Relaxed surfaces of GaZnSnSb3 (C2221)

Miller indices refer to the conventional cell with roughly a = 6.2 Å, b = 18.6 Å, c = 6.2 Å. A slab's termination, or an adsorbate's site, needn't be the most stable one. Unless it was free, the lattice is the bulk crystal's, which may come from another functional.

A (241) slab (10 Ga, 30 Sb, 10 Sn and 10 Zn atoms), relaxed in r2SCAN+rVV10 with the first 22 atoms held:
60
Lattice="11.665 0 0 4.9929 12.9892 0 0 0 26.095" pbc="T T F"
Sb 12.781 4.758 10.988
Zn 4.533 8.703 11.106
Sb 5.351 6.239 11.46
Zn 8.76 10.063 11.542
Sb 9.637 7.609 11.786
Ga 12.893 11.459 11.92
Sb 13.747 8.935 11.994
Sn 5.381 12.847 12.309
Sb 6.28 10.182 12.382
Sn 4.589 1.228 12.729
Sb 10.428 11.539 12.918
Ga 8.741 2.616 13.118
Sb 9.458 0.066 13.378
Zn 12.875 4.012 13.495
Sb 2.028 1.547 13.85
Zn 5.437 5.371 13.932
Sb 6.314 2.917 14.175
Ga 9.57 6.767 14.309
Sb 10.424 4.244 14.384
Sn 13.723 8.156 14.699
Sb 2.957 5.49 14.772
Sn 6.259 9.525 15.119
Sn 6.998 9.263 6.959
Sb 4.36 5.58 7.234
Sb 7.156 6.341 7.414
Sn 11.26 10.437 7.396
Ga 14.552 7.681 7.904
Sb 11.944 7.663 8.03
Sb 4.609 9.522 8.554
Sb 8.78 10.486 8.917
Ga 15.222 11.835 8.905
Zn 7.968 12.909 9.125
Sb 12.697 12.082 9.329
Sb 0.428 0.598 9.486
Zn 7.05 1.561 9.616
Sn 3.737 4.611 9.843
Sb 4.512 1.876 9.935
Ga 11.174 3.007 9.973
Sn 7.827 6.087 10.17
Sb 8.659 3.352 10.511
Ga 12.039 7.357 10.646
Sb 7.111 6.835 15.293
Sb 11.06 8.54 15.645
Ga 10.336 11.239 15.588
Zn 14.443 12.625 16.006
Sb 15.299 9.998 16.166
Zn 2.075 0.506 16.273
Ga 6.219 1.907 16.661
Sb 7.932 11.061 16.804
Sn 10.387 3.265 17.056
Sb 12.045 12.443 17.188
Sb 11.332 0.667 17.486
Sn 2.886 4.569 17.465
Zn 11.499 6.84 17.476
Ga 6.674 5.587 17.575
Sb 3.763 1.922 17.781
Zn 4.088 8.137 17.831
Sb 7.812 3.374 18.302
Sb 12.035 4.802 18.838
Sb 4.629 6.09 19.17

A (241) slab (10 Ga, 30 Sb, 10 Sn and 10 Zn atoms), relaxed in r2SCAN+rVV10 with the first 22 atoms held:
60
Lattice="11.665 0 0 4.9929 12.9892 0 0 0 26.095" pbc="T T F"
Sb 12.781 4.758 10.988
Zn 4.533 8.703 11.106
Sb 5.351 6.239 11.46
Zn 8.76 10.063 11.542
Sb 9.637 7.609 11.786
Ga 12.893 11.459 11.92
Sb 13.747 8.935 11.994
Sn 5.381 12.847 12.309
Sb 6.28 10.182 12.382
Sn 4.589 1.228 12.729
Sb 10.428 11.539 12.918
Ga 8.741 2.616 13.118
Sb 9.458 0.066 13.378
Zn 12.875 4.012 13.495
Sb 2.028 1.547 13.85
Zn 5.437 5.371 13.932
Sb 6.314 2.917 14.175
Ga 9.57 6.767 14.309
Sb 10.424 4.244 14.384
Sn 13.723 8.156 14.699
Sb 2.957 5.49 14.772
Sn 6.259 9.525 15.119
Sn 7.004 9.24 6.952
Sb 4.366 5.559 7.232
Sb 7.162 6.317 7.414
Sn 11.275 10.41 7.409
Ga 14.556 7.662 7.9
Sb 11.945 7.632 8.032
Sb 4.611 9.504 8.545
Sb 8.786 10.462 8.909
Ga 15.229 11.816 8.91
Zn 7.99 12.888 9.13
Sb 12.703 12.077 9.326
Sb 0.439 0.577 9.502
Zn 7.056 1.551 9.62
Sn 3.742 4.603 9.846
Sb 4.517 1.871 9.933
Ga 11.178 2.985 10.002
Sn 7.828 6.086 10.172
Sb 8.658 3.349 10.519
Ga 12.038 7.359 10.653
Sb 7.111 6.838 15.286
Sb 11.07 8.531 15.64
Ga 10.287 11.207 15.592
Zn 14.254 12.509 15.998
Sb 15.31 9.967 16.162
Zn 2.302 0.494 16.317
Ga 6.249 1.929 16.677
Sb 11.382 0.775 16.808
Sb 7.946 10.993 16.815
Sn 10.386 3.372 17.071
Sb 11.975 12.422 17.194
Sn 2.921 4.597 17.467
Zn 11.516 6.849 17.481
Ga 6.706 5.603 17.578
Sb 3.852 1.986 17.802
Zn 4.118 8.134 17.843
Sb 7.843 3.394 18.317
Sb 12.087 4.828 18.856
Sb 4.675 6.099 19.184

A (131) slab (6 Ga, 18 Sb, 6 Sn and 6 Zn atoms), relaxed in r2SCAN+rVV10 with the first 12 atoms held:
36
Lattice="8.7948 0 0 -2.2145 11.4529 0 0 0 22.4927" pbc="T T F"
Zn -1.112 9.513 10.735
Sn 3.285 9.527 10.744
Sn 3.295 1.926 10.769
Zn 7.693 1.94 10.778
Ga 1.091 5.73 10.759
Ga 5.489 5.723 10.754
Sb -1.108 7.018 11.524
Sb 5.609 10.892 11.553
Sb 0.981 3.236 11.691
Sb 5.61 3.236 11.691
Sb 3.291 6.884 11.714
Sb 0.961 10.747 11.758
Sn 1.049 0.667 6.498
Sn 7.686 4.406 6.549
Ga 1.05 8.227 7.747
Ga 5.532 8.171 7.745
Zn 5.644 0.82 7.776
Zn 3.261 4.45 7.759
Sb 3.306 9.608 7.838
Sb 3.287 1.865 7.909
Sb 5.539 5.598 8.085
Sb 1.018 5.661 8.077
Sb -1.129 9.645 8.055
Sb 7.894 2.004 8.157
Ga 4.929 2.831 14.23
Sb 2.444 4.044 14.24
Zn 2.846 6.709 14.291
Sn 4.99 10.584 14.327
Sn 7.1 6.682 14.392
Sb 0.689 8.173 14.434
Zn 0.595 10.804 14.42
Ga 0.216 2.738 14.877
Sb 4.984 0.479 15.445
Sb 4.857 7.984 15.498
Sb 0.654 0.295 15.593
Sb 6.886 4.133 15.594

A (101) slab (10 Ga, 30 Sb, 10 Sn and 10 Zn atoms), relaxed in r2SCAN+rVV10:
60
Lattice="8.7948 0 0 0 18.7255 0 0 0 23.3258" pbc="T T F"
Sb 7.571 0.112 6.908
Sb 3.296 6.243 6.91
Sb 3.335 0.101 6.995
Sb 7.755 12.66 7.029
Sb 7.689 6.243 7.058
Sb 3.197 12.63 7.11
Sn 0.996 17.479 7.725
Zn 5.492 17.52 7.748
Ga 1.164 5.013 7.792
Ga 5.426 5.014 7.793
Zn 1.043 11.322 7.816
Sn 5.501 11.259 7.793
Zn 7.716 1.319 9.275
Zn 3.267 7.493 9.26
Sb 1.252 9.218 9.322
Sb 5.475 15.449 9.331
Ga 3.306 13.904 9.447
Ga 7.655 13.91 9.398
Sn 3.302 1.483 9.466
Sb 0.946 3.027 9.493
Sb 5.672 3.01 9.471
Sn 7.702 7.666 9.506
Sb 5.313 9.169 9.613
Sb 1.08 15.399 9.578
Sb 3.305 6.05 11.485
Sb 7.806 18.624 11.512
Sb 7.596 12.449 11.634
Ga 1.102 4.55 11.663
Ga 5.499 4.528 11.663
Sn 1.102 10.803 11.663
Zn 5.499 10.868 11.663
Sb 3.403 12.449 11.692
Zn 1.102 17.045 11.663
Sn 5.499 17.015 11.663
Sb 7.694 6.05 11.841
Sb 3.192 18.624 11.814
Sb 5.686 9.169 13.712
Sb 1.124 15.399 13.748
Sb 1.258 3.027 13.833
Sn 3.297 7.666 13.82
Sn 7.697 1.483 13.86
Sb 5.327 3.01 13.855
Ga 3.344 13.91 13.927
Ga 7.692 13.904 13.879
Sb 0.952 9.218 14.003
Sb 5.524 15.449 13.994
Zn 3.283 1.319 14.051
Zn 7.731 7.493 14.066
Ga 1.04 5.013 15.534
Ga 5.573 5.014 15.533
Zn 1.161 11.322 15.51
Sn 5.498 11.259 15.533
Sn 1.208 17.479 15.601
Zn 5.506 17.52 15.578
Sb 7.801 12.63 16.216
Sb 7.664 0.101 16.33
Sb 3.309 6.243 16.267
Sb 3.244 12.66 16.297
Sb 3.428 0.112 16.418
Sb 7.703 6.243 16.416

A (151) slab (8 Ga, 24 Sb, 8 Sn and 8 Zn atoms), relaxed in r2SCAN+rVV10 with the first 16 atoms held:
48
Lattice="8.7948 0 0 2.1724 14.4401 0 0 0 25.0563" pbc="T T F"
Zn 3.274 12.567 10.916
Sn 7.672 12.577 10.928
Sb 3.279 9.953 11.059
Sb 7.677 9.777 11.209
Sn 3.295 1.863 11.911
Zn 7.693 1.873 11.923
Sb 9.996 13.699 12.051
Sb 5.348 13.508 12.214
Ga 1.091 5.549 12.848
Ga 5.489 5.544 12.842
Sb 0.981 2.901 13.131
Sb 5.61 2.901 13.131
Sn 3.285 9.23 13.779
Zn 7.682 9.219 13.767
Sb 7.687 6.605 13.911
Sb 3.291 6.429 14.061
Sb 9.136 9.348 7.355
Sb 6.213 9.362 7.363
Sn 1.028 1.504 7.576
Ga 9.771 11.831 7.79
Ga 5.596 11.853 7.798
Sb 7.696 13.441 8.174
Sb 3.277 13.067 8.308
Sn 7.7 5.369 8.561
Zn 5.598 1.574 8.752
Sb 3.248 2.546 9.148
Sb 7.856 2.605 9.388
Zn 3.265 5.117 9.628
Ga 9.842 8.908 9.947
Ga 5.518 8.884 9.955
Sb 5.516 6.216 10.264
Sb 1.05 6.261 10.276
Zn 5.561 12.981 14.8
Sn 9.905 13.064 14.834
Sb 5.61 10.278 15.013
Sb 9.755 10.21 15.053
Ga 5.665 2.004 15.718
Ga 1.086 2.053 15.703
Sb 3.463 13.905 16.149
Sb 3.391 3.314 16.223
Sb 7.597 13.872 16.24
Sn 7.803 5.75 16.59
Zn 3.276 5.88 16.686
Sb 7.761 2.966 17.056
Zn 1.731 8.78 17.084
Sn 4.465 8.815 17.197
Sb 5.52 6.443 18.127
Sb 1.187 6.549 18.187

A (241) slab (10 Ga, 30 Sb, 10 Sn and 10 Zn atoms), relaxed in r2SCAN+rVV10 with the first 22 atoms held:
60
Lattice="11.665 0 0 4.9929 12.9892 0 0 0 25.9143" pbc="T T F"
Sb 2.028 1.547 11.071
Zn 5.437 5.371 11.153
Sb 6.314 2.917 11.396
Ga 9.57 6.767 11.53
Sb 10.424 4.244 11.605
Sn 13.723 8.156 11.92
Sb 2.957 5.49 11.993
Sn 6.259 9.525 12.34
Sb 7.105 6.847 12.529
Ga 10.411 10.914 12.729
Sb 11.127 8.364 12.989
Zn 14.544 12.309 13.106
Zn 2.113 0.68 13.543
Sb 15.363 9.845 13.461
Sb 7.984 11.215 13.786
Ga 6.247 2.076 13.92
Sb 12.093 12.541 13.995
Sn 10.399 3.464 14.309
Sb 11.299 0.799 14.383
Sn 2.935 4.834 14.73
Sb 3.781 2.156 14.918
Ga 7.088 6.222 15.119
Sn 7.938 5.791 6.979
Sb 5.383 2.172 7.309
Sb 8.143 2.944 7.642
Sn 3.875 4.47 7.929
Sb 12.762 4.51 8.002
Ga 12.141 6.974 8.55
Sb 5.66 6.382 8.656
Sb 9.569 7.316 8.913
Zn 4.616 8.698 8.884
Sn 0.507 0.204 8.991
Sb 13.736 8.993 9.154
Zn 8.759 9.751 9.218
Sb 6.301 10.465 9.633
Ga 12.968 11.483 9.69
Sn 4.598 1.299 9.94
Sb 10.404 11.566 10.108
Ga 8.665 2.671 10.252
Sb 9.714 0.198 10.578
Zn 12.887 4.017 10.671
Sb 7.788 3.664 15.392
Zn 11.096 7.943 15.617
Sb 11.976 5.331 15.765
Zn 15.145 9.203 16.041
Sb 4.626 6.626 16.151
Ga 7.925 10.222 16.264
Sb 8.644 7.708 16.713
Sn 12.002 11.668 16.717
Sn 11.235 0.018 17.118
Sb 12.823 9.044 17.245
Sb 5.447 10.356 17.397
Ga 3.669 1.297 17.459
Zn 12.409 3.496 17.482
Zn 7.442 2.348 17.621
Ga 4.976 4.628 17.764
Sb 9.401 11.77 17.904
Sb 8.693 0.229 18.416
Sb 1.341 1.477 18.819
Sb 5.319 2.639 19.203

A (241) slab (10 Ga, 30 Sb, 10 Sn and 10 Zn atoms), relaxed in r2SCAN+rVV10 with the first 22 atoms held:
60
Lattice="11.665 0 0 4.9929 12.9892 0 0 0 25.9143" pbc="T T F"
Sb 2.028 1.547 11.071
Zn 5.437 5.371 11.153
Sb 6.314 2.917 11.396
Ga 9.57 6.767 11.53
Sb 10.424 4.244 11.605
Sn 13.723 8.156 11.92
Sb 2.957 5.49 11.993
Sn 6.259 9.525 12.34
Sb 7.105 6.847 12.529
Ga 10.411 10.914 12.729
Sb 11.127 8.364 12.989
Zn 14.544 12.309 13.106
Zn 2.113 0.68 13.543
Sb 15.363 9.845 13.461
Sb 7.984 11.215 13.786
Ga 6.247 2.076 13.92
Sb 12.093 12.541 13.995
Sn 10.399 3.464 14.309
Sb 11.299 0.799 14.383
Sn 2.935 4.834 14.73
Sb 3.781 2.156 14.918
Ga 7.088 6.222 15.119
Sn 7.941 5.77 6.988
Sb 5.385 2.157 7.308
Sb 8.147 2.921 7.649
Sn 3.876 4.458 7.926
Sb 12.762 4.499 8.003
Ga 12.143 6.963 8.55
Sb 5.661 6.371 8.656
Sb 9.569 7.306 8.908
Zn 4.62 8.69 8.885
Sn 0.516 0.195 8.998
Sb 13.739 8.983 9.147
Zn 8.766 9.743 9.217
Sb 6.305 10.46 9.634
Ga 12.973 11.469 9.697
Sn 4.603 1.292 9.943
Sb 10.407 11.562 10.107
Ga 8.667 2.664 10.262
Sb 9.724 0.191 10.582
Zn 12.89 4.02 10.675
Sb 7.79 3.669 15.384
Zn 11.037 7.907 15.616
Sb 11.98 5.329 15.755
Zn 15.09 9.136 16.043
Sb 4.633 6.605 16.137
Ga 8.041 10.217 16.288
Sb 8.648 7.675 16.704
Sn 12.033 11.671 16.717
Sb 5.468 10.449 17.023
Sn 11.234 0.103 17.138
Sb 12.794 9.02 17.195
Ga 3.692 1.325 17.467
Zn 12.423 3.523 17.493
Zn 7.449 2.371 17.624
Ga 4.993 4.643 17.78
Sb 9.462 11.811 17.899
Sb 8.702 0.251 18.418
Sb 1.374 1.512 18.832
Sb 5.345 2.665 19.221

A (221) slab (8 Ga, 24 Sb, 8 Sn and 8 Zn atoms), relaxed in r2SCAN+rVV10 with the first 17 atoms held:
48
Lattice="9.8644 0 0 -1.9556 13.7776 0 0 0 24.7332" pbc="T T F"
Sn -0.524 5.56 10.481
Sb 8.335 0.534 10.586
Ga 6.395 2.328 10.93
Sb 3.485 11.16 11.206
Zn 1.517 12.877 11.386
Sb 0.433 7.883 11.75
Zn 8.348 9.633 11.809
Sb 7.306 4.527 12.129
Ga 5.425 6.404 12.265
Sb 4.514 1.243 12.469
Sn 2.479 3.172 12.714
Sb -0.433 11.814 12.778
Sn 7.385 13.71 13.146
Sb 6.38 8.684 13.251
Ga 4.44 10.478 13.595
Sb 3.485 5.533 13.871
Zn 1.517 7.25 14.051
Sn -0.517 11.224 7.217
Sb 4.047 11.956 7.22
Sb 2.094 9.818 7.284
Sb 7.99 5.701 7.991
Sn 4.869 0.464 8.435
Sb 6.116 3.257 8.4
Ga 6.72 7.783 8.92
Sb 0.353 13.306 8.988
Zn 4.021 4.527 9.203
Sb 7.572 10.217 9.365
Ga 5.449 11.877 9.537
Zn 0.728 1.388 9.671
Sb 4.402 7.01 9.867
Sn 2.348 8.947 9.946
Sb 1.644 3.757 10.066
Sb 0.228 2.431 14.314
Zn 8.147 4.378 14.636
Sb 5.214 12.789 14.716
Ga 5.351 1.052 15.002
Sb 2.4 9.544 14.976
Sn 0.434 11.565 15.497
Sn 7.664 8.085 15.721
Zn 1.91 1.284 15.823
Ga 5.106 4.903 15.845
Sb -0.18 6.175 15.794
Sb 6.614 2.921 16.377
Zn 6.799 11.725 16.357
Ga 3.926 8.335 16.609
Sb 1.776 13.68 16.851
Sb -1.293 10.273 17.376
Sb 5.743 6.873 17.571

A (130) slab (6 Ga, 18 Sb, 6 Sn and 6 Zn atoms), relaxed in r2SCAN+rVV10:
36
Lattice="6.2263 0 0 0 13.2087 0 0 0 25.5384" pbc="T T F"
Sb 0.09 3.336 6.963
Sb 0.149 7.692 7.023
Sb 0.062 11.945 6.974
Zn 5.089 5.541 7.745
Sn 4.97 1.021 7.785
Ga 5.031 9.782 7.82
Zn 1.392 12.049 9.302
Sn 1.469 3.362 9.449
Ga 1.391 7.671 9.355
Sb 2.898 9.885 9.378
Sb 3.124 5.637 9.458
Sb 2.939 0.956 9.669
Sb 6.135 12.214 11.494
Sb 6.211 7.605 11.642
Sb 6.035 3.298 11.739
Ga 4.558 5.517 11.703
Sn 4.549 9.892 11.68
Zn 4.589 1.105 11.753
Ga 1.445 3.311 13.836
Sb 2.922 5.529 13.8
Zn 1.476 7.722 13.786
Sb 3.097 1.222 13.896
Sn 1.436 12.144 13.858
Sb 3.021 9.822 14.044
Sb 6.052 7.871 15.869
Sb 0.011 3.19 16.08
Sn 4.582 5.466 16.089
Ga 4.504 1.156 16.184
Zn 4.505 9.987 16.236
Sb 6.011 12.151 16.16
Ga 1.918 12.254 17.718
Zn 1.976 3.286 17.794
Sn 1.857 7.806 17.753
Sb 3.262 1.135 18.516
Sb 3.203 5.492 18.576
Sb 3.175 10.091 18.564

A (171) slab (10 Ga, 30 Sb, 10 Sn and 10 Zn atoms), relaxed in r2SCAN+rVV10 with the first 20 atoms held:
60
Lattice="8.7948 0 0 -2.2355 18.0149 0 0 0 25.0638" pbc="T T F"
Sb 5.452 14.411 10.782
Sb 1.055 14.213 10.902
Sn 1.049 17.023 11.068
Zn 5.447 17.014 11.054
Sb 3.153 7.12 11.711
Sb 7.782 7.12 11.711
Ga -1.134 9.775 11.845
Ga 3.264 9.779 11.851
Sb 3.373 17.952 12.354
Sb -1.275 17.738 12.484
Sn 1.081 2.531 12.628
Zn 5.478 2.539 12.642
Sb 1.065 10.654 13.067
Sb 5.463 10.456 13.188
Zn 1.06 13.258 13.339
Sn 5.457 13.266 13.353
Sb 3.395 3.363 13.996
Sb 7.561 3.363 13.996
Ga 3.274 6.018 14.13
Ga 7.672 6.022 14.136
Sb -0.405 14.492 6.996
Sb 2.523 14.478 7.01
Sb 6.17 7.221 7.633
Sb 0.258 7.105 7.745
Ga -1.044 16.876 7.835
Ga 3.164 16.861 7.854
Sn 7.684 2.966 8.18
Sb 3.296 0.326 8.497
Zn 5.557 9.556 8.542
Sn 0.916 9.638 8.558
Sb 5.455 18.005 8.57
Sb 3.37 10.789 9.347
Zn 3.319 2.807 9.401
Sb -1.301 11.033 9.465
Ga 3.198 13.558 9.469
Ga -1.085 13.706 9.486
Sb 1.017 3.711 10.032
Sb 5.644 3.506 10.186
Sn 5.517 6.335 10.277
Zn 1.031 6.359 10.285
Sb -1.015 14.134 14.732
Sb 3.12 14.071 14.739
Zn -1.147 16.824 14.976
Sn 3.187 16.925 14.987
Sb 1.087 6.775 15.417
Sb 5.468 6.866 15.416
Zn 5.398 9.539 15.719
Sn 1.14 9.609 15.709
Ga 3.163 2.225 16.397
Ga 7.781 2.16 16.393
Sb 5.527 17.534 16.454
Sb 0.894 17.558 16.52
Zn 3.872 12.41 16.58
Sn 6.597 12.451 16.729
Zn 0.514 5.028 17.233
Sb -1.183 9.949 17.263
Sn 6.534 5.062 17.371
Sb 3.361 10.048 17.35
Sb 5.44 2.565 17.841
Sb 1.076 2.68 18.016

A (111) slab (6 Ga, 18 Sb, 6 Sn and 6 Zn atoms), relaxed in r2SCAN+rVV10 with the first 12 atoms held:
36
Lattice="8.7948 0 0 2.1934 9.6175 0 0 0 26.146" pbc="T T F"
Sn 3.295 1.791 11.421
Zn 7.693 1.807 11.425
Sb 0.981 3.351 11.787
Sb 5.61 3.351 11.787
Zn 3.295 7.81 12.834
Sn 7.693 7.826 12.838
Sb 10.017 9.395 13.078
Sb 5.369 9.337 13.322
Ga 1.102 4.302 14.269
Ga 5.499 4.31 14.271
Sb 3.3 5.791 14.5
Sb 7.698 5.738 14.725
Sb 1.182 4.646 7.396
Sb 5.418 4.62 7.418
Sn 7.708 3.108 7.847
Zn 3.294 3.152 7.834
Sn 3.329 8.526 8.007
Sb 3.256 0.735 8.79
Sb 7.792 0.603 9.032
Zn 7.672 9.086 9.08
Ga 5.428 5.311 9.993
Ga 9.977 5.315 9.987
Sb 7.695 6.748 10.238
Sb 3.309 6.878 10.39
Sn 7.689 0.668 15.756
Zn 3.318 0.754 15.764
Sb 1.204 2.284 16
Sb 5.408 2.312 16.014
Sn 3.292 6.863 17.138
Sb 5.752 8.205 17.136
Zn 7.908 6.694 17.25
Sb 9.839 8.418 17.858
Ga 1.085 3.843 18.113
Ga 5.611 3.879 18.11
Sb 3.343 4.842 19.134
Sb 7.757 4.872 19.209

A (153) slab (12 Ga, 36 Sb, 12 Sn and 12 Zn atoms), relaxed in r2SCAN+rVV10 with the first 28 atoms held:
72
Lattice="11.665 0 0 -3.3806 17.8148 0 0 0 24.8264" pbc="T T F"
Sb 6.134 1.906 10.625
Sb -1.257 10.981 10.717
Sn 8.73 2.982 10.797
Zn 1.194 11.895 10.804
Sb 8.743 14.946 11.102
Sb 4.644 5.905 11.285
Ga 7.072 7.001 11.366
Ga -0.457 15.911 11.369
Sb 2.941 10.188 11.754
Sb 10.37 0.953 11.853
Sn 1.266 2.116 11.938
Zn 5.421 11.017 11.931
Sb 1.1 13.993 12.367
Sb 8.754 5.253 12.459
Zn -0.46 6.167 12.547
Sn 3.695 15.068 12.539
Sb 7.089 9.218 12.844
Sb 2.991 0.177 13.028
Ga 5.418 1.273 13.108
Ga 9.554 10.183 13.112
Sb 1.287 4.46 13.496
Sb 5.335 13.04 13.595
Zn 3.767 5.289 13.673
Sn 7.897 14.203 13.681
Sb -0.554 8.265 14.11
Sb 3.72 17.339 14.202
Zn 9.552 0.439 14.289
Sn 2.042 9.34 14.282
Sb -2.542 13.981 7.161
Sb 8.115 16.694 7.487
Sb 3.302 9.345 7.651
Sn 0.242 13.948 7.654
Sn 4.867 13.719 7.898
Sb 9.448 3.251 8.045
Zn 8.332 5.499 8.186
Ga 1.858 0.13 8.451
Ga 5.796 9.617 8.465
Sb 2.498 12.128 8.538
Sn -1.191 9.024 8.572
Zn -0.118 4.528 8.904
Sb 7.757 7.864 8.926
Sb 0.597 16.469 8.929
Sb 1.925 2.742 9.192
Sb 6.334 11.884 9.579
Ga 8.856 12.805 9.615
Zn 2.919 17.385 9.573
Sb 4.794 15.736 9.991
Ga 4.263 3.61 10.068
Sb 0.16 6.841 10.051
Sn 2.806 7.88 10.134
Zn 7.251 16.83 10.051
Sb 5.448 3.479 14.607
Sb -1.926 12.295 14.693
Ga 8.04 4.318 14.893
Ga 0.608 13.361 14.945
Sb 3.482 7.188 15.413
Sb 7.739 16.401 15.449
Zn -1.404 17.204 15.423
Sn 6.33 8.365 15.565
Zn 4.493 11.823 15.779
Sn 0.395 3.566 15.991
Ga 1.819 16.973 15.989
Sb 9.449 2.453 16.074
Sb 1.944 11.433 16.16
Ga -1.122 6.942 16.26
Zn 8.022 11.434 16.337
Sn 4.339 1.65 16.481
Sb 8.001 6.289 16.732
Sb 0.067 15.289 16.676
Sb 1.74 1.433 17.274
Sb 1.196 6.094 17.265
Sb 6.01 10.451 17.44

A (121) slab (12 Ga, 36 Sb, 12 Sn and 12 Zn atoms), relaxed in r2SCAN+rVV10 with the first 28 atoms held:
72
Lattice="8.7948 0 0 -0.021 20.688 0 0 0 26.3359" pbc="T T F"
Sb 7.802 20.274 11.008
Ga 7.682 15.045 11.12
Ga 3.285 15.052 11.123
Sb 3.154 20.167 11.235
Sb 1.086 16.454 11.654
Zn 1.091 11.323 11.801
Sn 5.489 11.309 11.794
Sb 5.484 16.355 11.863
Zn 3.295 7.496 12.433
Sn 7.693 7.51 12.439
Sb 3.174 12.758 12.475
Sb 7.803 12.758 12.475
Sb 1.222 8.995 12.998
Ga 1.102 3.767 13.11
Ga 5.499 3.773 13.114
Sb 5.369 8.889 13.226
Sb 3.3 5.175 13.644
Zn 3.306 0.044 13.791
Sn 7.703 0.03 13.784
Sb 7.698 5.076 13.854
Sn 1.091 16.919 14.43
Zn 5.489 16.905 14.423
Sb 1.223 1.48 14.465
Sb 5.389 1.48 14.465
Sb 3.415 18.405 14.988
Ga 3.295 13.176 15.1
Ga 7.693 13.183 15.104
Sb 7.562 18.298 15.216
Sn 1.087 13.106 7.276
Sb 1.093 18.649 7.639
Sb 5.49 18.576 7.634
Sn 3.225 9.394 7.824
Ga 7.748 17.146 7.857
Ga 3.232 17.152 7.854
Zn 5.486 13.37 8.403
Sb 3.238 14.608 8.495
Sb 7.738 14.598 8.502
Zn 7.789 9.668 8.983
Sb 5.472 10.819 8.986
Sn 3.29 1.596 9.242
Sb 1.207 10.927 9.184
Sb 7.704 7.069 9.586
Ga 1.171 5.67 9.735
Ga 5.432 5.692 9.711
Sb 3.297 7.204 9.764
Zn 7.657 2.082 10.333
Zn 1.111 18.743 10.311
Sn 5.46 18.795 10.447
Sb 1.177 3.181 10.49
Sb 5.38 3.218 10.495
Sb 5.496 14.584 15.619
Sn 1.078 9.526 15.784
Zn 5.55 9.765 15.809
Sb 1.1 14.505 15.848
Sn 3.261 5.678 16.419
Sb 5.657 7.198 16.389
Zn 7.91 5.841 16.452
Sb 3.364 10.996 16.572
Sb 7.662 11.054 16.675
Ga 5.456 1.93 17.106
Sb 7.748 3.304 17.075
Ga 1.233 1.912 17.151
Sb 1.109 7.213 17.429
Zn 7.74 18.917 17.784
Sn 3.316 19.031 17.767
Sb 3.357 3.333 18.008
Zn 1.171 15.802 18.104
Sn 5.622 15.791 18.133
Sb 5.661 20.43 18.54
Sb 0.992 20.424 18.626
Sb 7.867 16.747 19.346
Sb 3.286 16.677 19.383

A (111) slab (6 Ga, 18 Sb, 6 Sn and 6 Zn atoms), relaxed in r2SCAN+rVV10 with the first 12 atoms held:
36
Lattice="8.7948 0 0 2.1934 9.6175 0 0 0 26.1756" pbc="T T F"
Ga 1.102 4.302 11.421
Ga 5.499 4.31 11.423
Sb 3.3 5.791 11.651
Sb 7.698 5.738 11.877
Zn 3.306 0.802 12.857
Sn 7.703 0.786 12.854
Sb 1.223 2.345 13.22
Sb 5.389 2.345 13.22
Sn 3.306 6.821 14.271
Zn 7.703 6.805 14.267
Sb 5.63 8.39 14.51
Sb 9.777 8.332 14.755
Sb 7.683 6.987 7.313
Sb 3.297 7.056 7.277
Ga 5.429 5.633 7.811
Ga 9.947 5.645 7.824
Sn 3.285 1.529 8.085
Sb 1.14 3.272 8.962
Sb 5.419 3.274 8.972
Zn 7.669 2.051 9.093
Zn 3.379 7.738 9.855
Sn 7.627 7.868 10
Sb 10.049 9.334 10.228
Sb 5.327 9.443 10.42
Ga 1.107 3.162 15.765
Ga 5.515 3.183 15.755
Sb 7.716 4.711 15.87
Sb 3.305 4.678 16.124
Sn 5.505 9.501 17.141
Zn 9.913 9.409 17.174
Sb 0.988 1.416 17.719
Sb 5.641 1.413 17.671
Zn 3.359 6.387 18.079
Sn 7.817 6.377 18.103
Sb 10.056 7.565 19.107
Sb 5.479 7.49 19.157

A (121) slab (12 Ga, 36 Sb, 12 Sn and 12 Zn atoms), relaxed in r2SCAN+rVV10 with the first 28 atoms held:
72
Lattice="8.7948 0 0 -0.021 20.688 0 0 0 26.2897" pbc="T T F"
Sb 5.473 18.323 10.98
Sn 1.081 13.178 11.12
Zn 5.478 13.192 11.127
Sb 1.076 18.225 11.189
Sn 3.285 9.379 11.765
Zn 7.682 9.365 11.758
Sb 3.395 14.628 11.801
Sb 7.561 14.628 11.801
Sb 5.609 10.865 12.324
Ga 1.091 5.643 12.439
Ga 5.489 5.636 12.436
Sb 0.961 10.758 12.551
Sb 7.687 7.044 12.97
Sn 3.295 1.899 13.11
Zn 7.693 1.914 13.117
Sb 3.291 6.946 13.179
Zn 1.081 18.774 13.749
Sb 0.981 3.349 13.791
Sb 5.61 3.349 13.791
Sn 5.478 18.789 13.755
Sb 7.802 20.274 14.314
Ga 7.682 15.045 14.426
Ga 3.285 15.052 14.43
Sb 3.154 20.167 14.542
Sb 1.086 16.454 14.96
Zn 1.091 11.323 15.107
Sn 5.489 11.309 15.1
Sb 5.484 16.355 15.169
Sn 7.713 11.222 7.108
Sb 7.768 16.864 7.748
Sn 5.494 15.292 7.822
Sb 3.201 16.834 7.762
Zn 1.08 15.326 7.858
Zn 3.288 11.542 8.298
Sb 1.048 12.764 8.308
Sb 5.601 12.602 8.523
Sn 7.685 3.591 8.555
Sb 3.294 8.959 8.898
Ga 5.54 7.534 9.04
Ga 1.045 7.555 9.037
Sb 7.685 9.041 9.075
Sn 0.986 20.436 9.323
Zn 3.268 3.825 9.701
Sb 1.031 5.088 9.814
Sb 5.527 5.06 9.823
Zn 5.584 0.16 10.326
Sb 3.252 1.305 10.313
Ga 3.253 16.909 10.432
Ga 7.691 16.903 10.431
Sb 7.802 1.467 10.502
Sn 7.753 7.598 15.743
Sb 3.174 12.77 15.741
Sb 7.809 12.773 15.737
Zn 3.333 7.731 15.772
Sb 3.355 5.162 16.394
Ga 1.044 3.815 16.454
Ga 5.642 3.781 16.48
Sb 1.208 9.095 16.515
Sb 5.467 8.994 16.716
Sn 7.697 0.125 17.095
Zn 3.405 0.286 17.1
Sb 7.737 5.233 17.301
Sn 1.077 17.086 17.73
Sb 1.23 1.569 17.82
Zn 5.684 16.901 17.814
Sb 3.555 18.462 17.79
Sb 5.479 1.631 17.984
Ga 3.399 13.938 18.086
Ga 7.669 13.927 18.109
Sb 7.628 18.488 18.707
Sb 1.146 14.701 19.285
Sb 5.53 14.722 19.363
